Relaxed surfaces of AlRh2Ti2Re2Si2 (I4/mmm)

Miller indices refer to the conventional cell with roughly a = 3.1 Å, c = 26.3 Å. A slab's termination, or an adsorbate's site, needn't be the most stable one. Unless it was free, the lattice is the bulk crystal's, which may come from another functional.

A (110) slab (4 Al, 8 Re, 8 Rh, 8 Si and 8 Ti atoms), relaxed in r2SCAN:
36
Lattice="4.4306 0 0 -2.2153 12.767 0 0 0 21.3459" pbc="T T F"
Ti 0 2.945 7.347
Si 0 5.689 7.272
Si 2.215 7.078 7.272
Ti 2.215 9.822 7.347
Al 0 0 7.356
Re 2.215 4.52 7.469
Re 0 8.247 7.469
Rh 2.215 1.422 7.574
Rh 0 11.345 7.574
Ti 2.215 2.942 9.533
Si 2.215 5.727 9.548
Si 0 7.04 9.548
Ti 0 9.825 9.533
Al 2.215 0 9.628
Rh 0 1.462 9.583
Re 0 4.523 9.584
Re 2.215 8.244 9.584
Rh 2.215 11.305 9.583
Al 0 0 11.718
Rh 2.215 1.462 11.763
Ti 0 2.942 11.813
Re 2.215 4.523 11.762
Si 0 5.727 11.797
Si 2.215 7.04 11.797
Re 0 8.244 11.762
Ti 2.215 9.825 11.813
Rh 0 11.305 11.763
Rh 0 1.422 13.772
Rh 2.215 11.345 13.772
Re 0 4.52 13.877
Re 2.215 8.247 13.877
Al 2.215 0 13.99
Ti 2.215 2.945 13.999
Ti 0 9.822 13.999
Si 2.215 5.689 14.074
Si 0 7.078 14.074

A (110) slab with H2O added as an adsorbate (8 Al, 2 H, 1 O, 16 Re, 16 Rh, 16 Si and 16 Ti atoms), relaxed in r2SCAN with the first 36 atoms held:
75
Lattice="8.8613 0 0 -2.2153 12.767 0 0 0 21.3459" pbc="T T F"
Si 0 5.689 6.022
Si 4.431 5.689 6.022
Si 2.215 7.078 6.022
Si 6.646 7.078 6.022
Al 0 0 6.106
Al 4.431 0 6.106
Ti 0 2.945 6.097
Ti 4.431 2.945 6.097
Ti 2.215 9.822 6.097
Ti 6.646 9.822 6.097
Re 2.215 4.52 6.219
Re 6.646 4.52 6.219
Re 0 8.247 6.219
Re 4.431 8.247 6.219
Rh 2.215 1.422 6.324
Rh 6.646 1.422 6.324
Rh 0 11.345 6.324
Rh 4.431 11.345 6.324
Rh 0 1.462 8.333
Rh 4.431 1.462 8.333
Ti 2.215 2.942 8.283
Ti 6.646 2.942 8.283
Re 0 4.523 8.334
Re 4.431 4.523 8.334
Si 2.215 5.727 8.298
Si 6.646 5.727 8.298
Si 0 7.04 8.298
Si 4.431 7.04 8.298
Re 2.215 8.244 8.334
Re 6.646 8.244 8.334
Ti 0 9.825 8.283
Ti 4.431 9.825 8.283
Rh 2.215 11.305 8.333
Rh 6.646 11.305 8.333
Al 2.215 0 8.378
Al 6.646 0 8.378
Al 0.002 -0.001 10.464
Al 4.429 0.002 10.464
Rh 2.214 1.462 10.507
Rh 6.647 1.462 10.511
Re 2.217 4.526 10.507
Re 6.645 4.522 10.508
Si 0 5.726 10.546
Si 4.432 5.726 10.546
Si 2.215 7.039 10.545
Si 6.646 7.037 10.549
Re -0.001 8.242 10.509
Re 4.431 8.243 10.511
Rh -0.001 11.299 10.507
Rh 4.431 11.307 10.511
Ti 0.017 2.948 10.567
Ti 4.415 2.948 10.566
Ti 2.216 9.822 10.56
Ti 6.645 9.819 10.562
Rh -0.003 1.413 12.519
Rh 4.429 1.418 12.513
Rh 2.215 11.344 12.517
Rh 6.646 11.339 12.521
Re 0.001 4.521 12.622
Re 4.426 4.523 12.625
Re 6.647 8.246 12.629
Re 2.215 8.252 12.625
Al 6.648 0.001 12.736
Ti 6.648 2.947 12.736
Ti 0.001 9.816 12.746
Ti 4.43 9.818 12.747
Al -0.004 12.763 12.694
Si 2.213 5.697 12.806
Si 6.647 5.681 12.83
Si 0 7.079 12.822
Si 4.431 7.083 12.828
Ti 2.219 2.959 12.889
O 1.998 2.802 15.042
H 1.309 2.126 15.152
H 1.627 3.627 15.384

A (110) slab with H2O added as an adsorbate (8 Al, 2 H, 1 O, 16 Re, 16 Rh, 16 Si and 16 Ti atoms), relaxed in r2SCAN with the first 36 atoms held:
75
Lattice="8.8613 0 0 -2.2153 12.767 0 0 0 21.3459" pbc="T T F"
Si 0 5.689 6.022
Si 4.431 5.689 6.022
Si 2.215 7.078 6.022
Si 6.646 7.078 6.022
Al 0 0 6.106
Al 4.431 0 6.106
Ti 0 2.945 6.097
Ti 4.431 2.945 6.097
Ti 2.215 9.822 6.097
Ti 6.646 9.822 6.097
Re 2.215 4.52 6.219
Re 6.646 4.52 6.219
Re 0 8.247 6.219
Re 4.431 8.247 6.219
Rh 2.215 1.422 6.324
Rh 6.646 1.422 6.324
Rh 0 11.345 6.324
Rh 4.431 11.345 6.324
Rh 0 1.462 8.333
Rh 4.431 1.462 8.333
Ti 2.215 2.942 8.283
Ti 6.646 2.942 8.283
Re 0 4.523 8.334
Re 4.431 4.523 8.334
Si 2.215 5.727 8.298
Si 6.646 5.727 8.298
Si 0 7.04 8.298
Si 4.431 7.04 8.298
Re 2.215 8.244 8.334
Re 6.646 8.244 8.334
Ti 0 9.825 8.283
Ti 4.431 9.825 8.283
Rh 2.215 11.305 8.333
Rh 6.646 11.305 8.333
Al 2.215 0 8.378
Al 6.646 0 8.378
Al 4.426 0.004 10.47
Rh 2.209 1.461 10.508
Rh 6.635 1.46 10.511
Re 2.21 4.523 10.514
Re 6.657 4.525 10.522
Si 4.436 5.726 10.545
Si 2.217 7.046 10.536
Re 0.001 8.24 10.514
Re 4.434 8.244 10.508
Rh -0.002 11.305 10.513
Rh 4.429 11.306 10.514
Al 6.642 12.759 10.451
Ti 0.006 2.946 10.562
Ti 4.415 2.948 10.56
Si 0.001 5.727 10.556
Si 6.648 7.039 10.551
Ti 2.215 9.827 10.56
Ti 6.648 9.818 10.563
Rh -0.026 1.385 12.493
Rh 4.412 1.431 12.525
Rh 2.21 11.348 12.523
Rh 6.642 11.337 12.521
Re 4.409 4.522 12.629
Re 6.654 8.24 12.631
Re 2.22 8.262 12.618
Al 2.205 0.012 12.725
Ti 6.61 2.934 12.729
Re -0.004 4.5 12.654
Ti 4.438 9.82 12.749
Al 4.416 12.765 12.745
Ti 2.211 2.968 12.812
Si 2.24 5.734 12.766
Si 6.637 5.675 12.837
Si 0.01 7.088 12.841
Si 4.439 7.092 12.828
Ti 0 9.821 12.753
O 1.007 3.473 14.652
H 0.456 2.741 14.977
H 1.342 4.014 15.382

A (110) slab with NH3 added as an adsorbate (8 Al, 3 H, 1 N, 16 Re, 16 Rh, 16 Si and 16 Ti atoms), relaxed in r2SCAN with the first 36 atoms held:
76
Lattice="8.8613 0 0 -2.2153 12.767 0 0 0 21.3459" pbc="T T F"
Si 0 5.689 6.022
Si 4.431 5.689 6.022
Si 2.215 7.078 6.022
Si 6.646 7.078 6.022
Al 0 0 6.106
Al 4.431 0 6.106
Ti 0 2.945 6.097
Ti 4.431 2.945 6.097
Ti 2.215 9.822 6.097
Ti 6.646 9.822 6.097
Re 2.215 4.52 6.219
Re 6.646 4.52 6.219
Re 0 8.247 6.219
Re 4.431 8.247 6.219
Rh 2.215 1.422 6.324
Rh 6.646 1.422 6.324
Rh 0 11.345 6.324
Rh 4.431 11.345 6.324
Rh 0 1.462 8.333
Rh 4.431 1.462 8.333
Ti 2.215 2.942 8.283
Ti 6.646 2.942 8.283
Re 0 4.523 8.334
Re 4.431 4.523 8.334
Si 2.215 5.727 8.298
Si 6.646 5.727 8.298
Si 0 7.04 8.298
Si 4.431 7.04 8.298
Re 2.215 8.244 8.334
Re 6.646 8.244 8.334
Ti 0 9.825 8.283
Ti 4.431 9.825 8.283
Rh 2.215 11.305 8.333
Rh 6.646 11.305 8.333
Al 2.215 0 8.378
Al 6.646 0 8.378
Al 0.003 0.001 10.464
Al 4.429 0.001 10.464
Rh 2.216 1.461 10.505
Rh 6.647 1.462 10.51
Re 2.216 4.527 10.505
Re 6.646 4.521 10.507
Si 0 5.725 10.547
Si 4.431 5.726 10.547
Si 2.215 7.039 10.545
Si 6.646 7.037 10.549
Re -0.001 8.242 10.51
Re 4.432 8.244 10.51
Rh 0 11.297 10.507
Rh 4.431 11.308 10.511
Ti 0.019 2.948 10.569
Ti 4.412 2.949 10.569
Ti 2.216 9.821 10.559
Ti 6.645 9.819 10.561
Rh -0.001 1.415 12.517
Rh 4.433 1.416 12.517
Rh 2.216 11.344 12.518
Rh 6.646 11.342 12.519
Re 0.003 4.521 12.626
Re 4.428 4.522 12.626
Re 6.647 8.245 12.629
Re 2.216 8.251 12.626
Al 6.646 0.002 12.736
Ti 6.647 2.944 12.732
Ti 0.001 9.816 12.745
Ti 4.43 9.818 12.745
Al 0.001 12.763 12.687
Si 2.216 5.694 12.804
Si 6.646 5.681 12.827
Si 0 7.078 12.822
Si 4.431 7.08 12.824
Ti 2.216 2.96 12.913
N 2.224 2.774 15.125
H 1.406 2.245 15.412
H 3.052 2.258 15.407
H 2.218 3.666 15.606

A (110) slab with NH3 added as an adsorbate (8 Al, 3 H, 1 N, 16 Re, 16 Rh, 16 Si and 16 Ti atoms), relaxed in r2SCAN with the first 36 atoms held:
76
Lattice="8.8613 0 0 -2.2153 12.767 0 0 0 21.3459" pbc="T T F"
Si 0 5.689 6.022
Si 4.431 5.689 6.022
Si 2.215 7.078 6.022
Si 6.646 7.078 6.022
Al 0 0 6.106
Al 4.431 0 6.106
Ti 0 2.945 6.097
Ti 4.431 2.945 6.097
Ti 2.215 9.822 6.097
Ti 6.646 9.822 6.097
Re 2.215 4.52 6.219
Re 6.646 4.52 6.219
Re 0 8.247 6.219
Re 4.431 8.247 6.219
Rh 2.215 1.422 6.324
Rh 6.646 1.422 6.324
Rh 0 11.345 6.324
Rh 4.431 11.345 6.324
Rh 0 1.462 8.333
Rh 4.431 1.462 8.333
Ti 2.215 2.942 8.283
Ti 6.646 2.942 8.283
Re 0 4.523 8.334
Re 4.431 4.523 8.334
Si 2.215 5.727 8.298
Si 6.646 5.727 8.298
Si 0 7.04 8.298
Si 4.431 7.04 8.298
Re 2.215 8.244 8.334
Re 6.646 8.244 8.334
Ti 0 9.825 8.283
Ti 4.431 9.825 8.283
Rh 2.215 11.305 8.333
Rh 6.646 11.305 8.333
Al 2.215 0 8.378
Al 6.646 0 8.378
Al 0 0.001 10.462
Al 4.431 -0.001 10.468
Rh 2.216 1.459 10.512
Rh 6.646 1.458 10.513
Re 2.215 4.525 10.507
Re 6.646 4.521 10.514
Si -0.003 5.72 10.546
Si 4.433 5.72 10.546
Si 2.215 7.043 10.542
Re -0.022 8.241 10.527
Re 4.452 8.241 10.527
Rh 0.002 11.306 10.512
Rh 4.429 11.306 10.513
Ti 0 2.942 10.562
Ti 4.431 2.94 10.563
Si 6.646 7.037 10.563
Ti 2.216 9.82 10.551
Ti 6.646 9.828 10.565
Rh 0 1.42 12.522
Rh 4.431 1.419 12.523
Rh 2.215 11.338 12.52
Rh 6.646 11.357 12.517
Re 0.004 4.51 12.627
Re 4.426 4.507 12.627
Re 2.216 8.253 12.623
Re 6.647 8.223 12.73
Ti 0.008 9.821 12.72
Ti 4.423 9.818 12.72
Al 0 12.764 12.744
Al 4.431 12.763 12.744
Ti 2.213 2.94 12.751
Ti 6.647 2.934 12.754
Si 2.216 5.674 12.826
Si 6.645 5.653 12.84
Si 0.035 7.059 12.799
Si 4.396 7.057 12.799
N 6.643 8.437 14.993
H 6.632 9.413 15.272
H 5.829 7.989 15.398
H 7.466 8.007 15.401
